Relaxed crystal structures

Cs3HS2O8 (C2/m), relaxed in r2SCAN:
{"group": "C2/m", "cell": {"a": 10.588, "b": 6.238, "c": 8.237, "beta": 111.23}, "sites": [["Cs", "2a", 0, 0, 0], ["Cs", "4i", 0.1974, 0, 0.6133], ["H", "2b", 0, 0.5, 0], ["S", "4i", 0.4308, 0, 0.233], ["O", "4i", 0.3011, 0, 0.2588], ["O", "4i", 0.3978, 0, 0.034], ["O", "8j", 0.0106, 0.3052, 0.3027]]}

CsHSO3 (R3m), relaxed in r2SCAN:
{"group": "R3m", "cell": {"a": 6.339, "c": 8.676}, "sites": [["Cs", "3a", 0, 0, 0], ["S", "3a", 0, 0, 0.4456], ["H", "3a", 0, 0, 0.6006], ["O", "9b", 0.1283, -0.1283, 0.3996]]}

CsLiSO4 (F-43m), relaxed in r2SCAN:
{"group": "F-43m", "cell": {"a": 7.806}, "sites": [["S", "4a", 0, 0, 0], ["Li", "4c", 0.25, 0.25, 0.25], ["Cs", "4b", 0.5, 0.5, 0.5], ["O", "16e", 0.1093, 0.1093, 0.1093]]}

Cs2S2O7 (C2), relaxed in r2SCAN:
{"group": "I2", "cell": {"a": 14.418, "b": 5.769, "c": 5.737, "beta": 106}, "sites": [["Cs", "4c", 0.1307, 0.18, 0.3927], ["S", "4c", 0.0934, 0.6779, -0.0581], ["O", "2a", 0, -0.1883, 0], ["O", "4c", 0.1234, -0.1492, -0.2047], ["O", "4c", 0.1609, 0.6482, 0.1802], ["O", "4c", 0.0575, 0.4631, 0.8198]]}

Cs2S2O7 (Imm2), relaxed in r2SCAN:
{"group": "Imm2", "cell": {"a": 14.525, "b": 6.108, "c": 5.059}, "sites": [["Cs", "4c", 0.1506, 0.5, 0.184], ["S", "4c", 0.1009, 0, 0.7998], ["O", "2a", 0, 0, -0.0465], ["O", "4c", 0.1623, 0, 0.027], ["O", "8e", 0.1046, 0.2008, 0.6483]]}

CsHSO4 (P1), relaxed in r2SCAN:
{"group": "P1", "cell": {"a": 4.525, "b": 6.86, "c": 5.658, "alpha": 125.93, "beta": 113.35, "gamma": 93.32}, "sites": [["Cs", "1a", 0.513, 0.513, 0.026], ["S", "1a", 0.0014, 0.0037, 0.012], ["O", "1a", 0.3914, 0.2126, 0.2735], ["O", "1a", 0.8794, 0.0443, 0.2378], ["O", "1a", 0.8167, 0.0728, 0.8133], ["O", "1a", 1.0141, 0.7471, 0.8095], ["H", "1a", 0.5668, 0.132, 0.239]]}

Cs2Be2(SO4)3 (Imm2), relaxed in r2SCAN:
{"group": "Imm2", "cell": {"a": 5.165, "b": 16.057, "c": 7.909}, "sites": [["Cs", "4d", 0, 0.3798, 0], ["Be", "4d", 0, 0.1744, 0.1421], ["S", "2a", 0, 0, 0.2123], ["S", "4d", 0, 0.2856, 0.4565], ["O", "4c", 0.2329, 0, 0.3141], ["O", "4d", 0, 0.0761, 0.1008], ["O", "4d", 0, 0.2068, 0.3523], ["O", "4d", 0, 0.3599, 0.3565], ["O", "8e", 0.232, 0.28, 0.5692]]}

Cs2Be2(SO4)3 (Cm), relaxed in r2SCAN:
{"group": "Im", "cell": {"a": 15.658, "b": 5.155, "c": 7.725, "beta": 93.32}, "sites": [["Cs", "2a", 0.388, 0, 0.99], ["Cs", "2a", 0.0803, 0, 0.67], ["Be", "2a", 0.1741, 0, 0.1337], ["Be", "2a", 0.8218, 0, 0.1387], ["S", "2a", 0.0063, 0, 0.2145], ["S", "2a", 0.2818, 0, 0.4531], ["S", "2a", 0.7172, 0, 0.4402], ["O", "4b", 0.0152, 0.2332, 0.3189], ["O", "2a", 0.0738, 0, 0.0814], ["O", "2a", 0.9224, 0, 0.109], ["O", "2a", 0.2016, 0, 0.3386], ["O", "2a", 0.8004, 0, 0.3514], ["O", "2a", 0.3583, 0, 0.3593], ["O", "2a", 0.6442, 0, 0.3174], ["O", "4b", 0.2749, 0.2311, 0.568], ["O", "4b", 0.72, 0.2348, 0.5517]]}

Cs2Be2(SO4)3 (P1), relaxed in r2SCAN:
{"group": "P1", "cell": {"a": 4.949, "b": 7.801, "c": 8.87, "alpha": 114.74, "beta": 102.12, "gamma": 91.61}, "sites": [["Cs", "1a", 0.02, 0, 0], ["Cs", "1a", 0.2717, 0.5402, 0.7181], ["Be", "1a", 0.0951, 0.5276, 0.289], ["Be", "1a", 0.709, 0.1529, 0.5806], ["S", "1a", 0.1711, 0.928, 0.5152], ["S", "1a", 0.6264, 0.3518, 0.3567], ["S", "1a", 0.804, 0.4133, 0.9412], ["O", "1a", 0.3538, 0.4269, 0.3615], ["O", "1a", 0.0214, 0.4115, 0.0865], ["O", "1a", 0.1783, 0.7545, 0.3584], ["O", "1a", 0.2354, 0.8953, 0.6673], ["O", "1a", 0.3746, 0.0805, 0.5271], ["O", "1a", 0.8355, 0.5028, 0.3728], ["O", "1a", 0.6067, 0.1748, 0.2073], ["O", "1a", 0.5272, 0.3767, 0.9581], ["O", "1a", 0.7149, 0.327, 0.5178], ["O", "1a", 0.8893, 0.9876, 0.4851], ["O", "1a", 0.8572, 0.2505, 0.7845], ["O", "1a", 0.8556, 0.5921, 0.9288]]}

Cs2Zn2(SO4)3 (P1), relaxed in r2SCAN:
{"group": "P1", "cell": {"a": 5.222, "b": 7.906, "c": 9.521, "alpha": 110.49, "beta": 101.45, "gamma": 93.66}, "sites": [["Cs", "1a", 0.31, 0.632, 0.635], ["Cs", "1a", 0.5907, 0.1758, 0.2538], ["Zn", "1a", 0.3681, 0.1663, 0.8029], ["Zn", "1a", -0.0018, 0.7857, 0.1118], ["S", "1a", -0.1082, 0.0019, -0.104], ["S", "1a", 0.4412, 0.556, 0.0197], ["S", "1a", 0.1321, 0.0248, 0.4557], ["O", "1a", 0.0389, 0.1519, -0.1281], ["O", "1a", 0.6194, 0.046, -0.0952], ["O", "1a", 0.0221, 1.0028, 0.0516], ["O", "1a", -0.1179, 0.8247, 0.7766], ["O", "1a", 0.6162, 0.7306, 0.0557], ["O", "1a", 0.1642, 0.5948, -0.0099], ["O", "1a", 0.5014, 0.4829, 0.1397], ["O", "1a", 0.4753, 0.4259, 0.868], ["O", "1a", 0.2108, 0.8898, 0.3191], ["O", "1a", 0.3149, 0.0069, 0.5924], ["O", "1a", 0.1888, 0.2105, 0.4576], ["O", "1a", 0.8584, -0.0248, 0.4514]]}

CsHSO4 (P1), relaxed in r2SCAN:
{"group": "P1", "cell": {"a": 4.414, "b": 5.29, "c": 5.378, "alpha": 84.6, "beta": 68.33, "gamma": 77.92}, "sites": [["Cs", "1a", 0.483, 0.485, 0.485], ["S", "1a", -0.2135, -0.031, -0.0857], ["O", "1a", -0.0716, -0.0485, 0.1477], ["O", "1a", 0.4608, 0.143, 1.0162], ["O", "1a", 0.7521, 0.7069, -0.1153], ["O", "1a", 0.0196, 1.0737, 0.6793], ["H", "1a", 0.1409, 0.0219, 0.0882]]}

CsHSO4 (P1), relaxed in PBEsol:
{"group": "P1", "cell": {"a": 4.407, "b": 5.258, "c": 5.413, "alpha": 85.15, "beta": 67.28, "gamma": 79.09}, "sites": [["Cs", "1a", 0.483, 0.485, 0.485], ["S", "1a", 0.7795, 0.9727, 0.9077], ["O", "1a", 0.9121, 0.9712, 0.14], ["O", "1a", 0.4476, 0.1449, 0.0064], ["O", "1a", 0.7457, 0.7053, 0.8834], ["O", "1a", 0.0158, 0.0773, 0.6669], ["H", "1a", 0.1433, 0.0349, 0.0745]]}

CsLiSO4 (F-43m), relaxed in PBEsol:
{"group": "F-43m", "cell": {"a": 7.8}, "sites": [["S", "4a", 0, 0, 0], ["Li", "4c", 0.25, 0.25, 0.25], ["Cs", "4b", 0.5, 0.5, 0.5], ["O", "16e", 0.1099, 0.1099, 0.1099]]}
